Relaxed point defects in TbYPt6 (Fm-3m)

Each is one defect in a periodic cell, named by the atoms that it adds and removes. Nearby atoms may have rearranged, and its site needn't be the most stable one. Unless it was free, the lattice is the bulk crystal's, which may come from another functional.

One interstitial H atom (HPt6TbY), relaxed in r2SCAN+rVV10 with the lattice free:
9
Lattice="4.1181 -0.0144 -4.1181 -4.1181 -4.1181 -0.0144 -0.0144 4.1181 -4.1181" pbc="T T T"
Pt 2.026 2.023 -8.23
Tb 4.083 4.081 -8.213
Pt 4.1 2.023 -6.156
Pt 2.026 4.097 -6.156
H 1.387 1.385 -5.517
Pt -2.045 -2.047 -4.051
Y -0.006 -0.009 -4.124
Pt -0.079 -2.047 -2.085
Pt -2.045 -0.082 -2.085
